Relaxed point defects in Li2H4C5O7 (C2/c)

Each is one defect in a periodic cell, named by the atoms that it adds and removes. Nearby atoms may have rearranged, and its site needn't be the most stable one. Unless it was free, the lattice is the bulk crystal's, which may come from another functional.

One O vacancy (C30H24Li12O41), relaxed in r2SCAN+rVV10:
107
Lattice="5.6559 -3.7821 6.1749 1.7752 -7.5641 -6.1279 12.7569 -11.3462 -18.3368" pbc="T T T"
H 16.348 -19.079 -20.9
H 16.083 -18.39 -20.752
C 12.059 -16.066 -20.112
C 12.562 -14.689 -20.003
C 13.183 -16.965 -19.867
C 14.003 -14.747 -19.698
C 14.379 -16.168 -19.595
O 15.493 -16.643 -19.333
H 16.16 -18.618 -17.428
C 11.163 -14.165 -17.076
O 18.356 -20.369 -17.016
C 11.6 -15.565 -16.962
C 12.318 -13.309 -16.815
O 12.316 -12.049 -16.826
C 13.038 -15.563 -16.644
O 13.754 -16.559 -16.492
C 13.472 -14.161 -16.539
H 16.693 -16.17 -16.335
O 14.623 -13.777 -16.262
H 15.929 -14.821 -16.02
H 14.446 -17.799 -14.069
Li 17.331 -15.558 -14.053
O 9.919 -13.686 -14.051
Li 9.836 -11.793 -14.142
O 17.547 -17.439 -13.96
C 10.66 -14.665 -13.899
O 11.388 -10.658 -13.751
C 12.1 -14.627 -13.596
C 12.572 -16.016 -13.496
O 12.791 -13.606 -13.457
H 8.34 -10.271 -13.361
O 13.741 -16.368 -13.254
H 15.89 -14.019 -13.347
Li 12.94 -11.715 -13.223
H 15.033 -15.326 -13.037
H 7.601 -11.636 -13.045
O 15.908 -14.89 -12.893
O 8.454 -11.14 -12.933
O 13.524 -11.531 -11.418
O 15.666 -17.567 -11.171
Li 8.993 -10.9 -11.078
Li 16.385 -14.688 -11.029
H 13.6 -12.397 -10.972
O 9.11 -8.999 -10.979
C 10.537 -13.317 -10.667
O 10.542 -12.06 -10.667
C 11.691 -14.177 -10.407
H 14.88 -16.181 -10.265
Li 12.088 -10.893 -10.237
O 5.446 -9.993 -10.213
O 12.847 -13.798 -10.146
H 6.735 -11.033 -9.98
H 14.12 -14.836 -9.934
O 7.591 -11.515 -9.863
O 14.98 -15.316 -9.828
O 5.186 -7.396 -8.478
O 12.618 -11.106 -8.382
H 6.044 -7.875 -8.359
H 13.489 -11.561 -8.257
O 14.766 -12.615 -8.06
O 7.332 -8.924 -8.111
Li 8.105 -11.758 -8
H 5.269 -6.533 -8.024
C 8.477 -8.512 -7.863
O 9.675 -10.596 -7.598
C 9.656 -9.341 -7.607
O 11.157 -13.693 -7.306
Li 3.791 -8.066 -7.296
Li 11.204 -11.794 -7.219
H 6.42 -10.408 -7.208
O 4.576 -5.133 -7.139
O 6.638 -11.257 -6.788
O 11.736 -11.514 -5.364
O 4.34 -7.776 -5.432
H 12.597 -11.038 -5.258
H 5.19 -7.277 -5.312
O 6.449 -6.234 -5.059
H 4.43 -8.621 -4.952
H 11.833 -12.382 -4.927
Li 7.205 -10.912 -4.943
O 7.333 -9.011 -4.875
C 7.605 -6.612 -4.802
C 8.045 -8.013 -4.709
O 8.767 -12.058 -4.539
Li 2.823 -7.057 -4.525
C 9.481 -8.012 -4.388
O 2.817 -5.208 -4.3
Li 10.325 -10.898 -4.159
O 10.201 -9.007 -4.245
H 5.713 -4.823 -4.161
O 5.588 -8.86 -1.952
O 6.533 -6.083 -1.788
C 6.745 -8.501 -1.717
C 7.217 -7.099 -1.636
O 7.896 -10.626 -1.413
C 7.907 -9.366 -1.448
C 8.655 -7.122 -1.324
C 9.074 -8.521 -1.217
O 1.994 -2.424 -1.215
H 4.062 -4.269 -0.762
O 4.682 -6.246 1.148
C 5.847 -6.619 1.365
C 6.302 -8.015 1.452
C 7.003 -5.749 1.595
C 7.743 -7.997 1.739
C 8.171 -6.598 1.841
O 4.032 -3.95 2.426
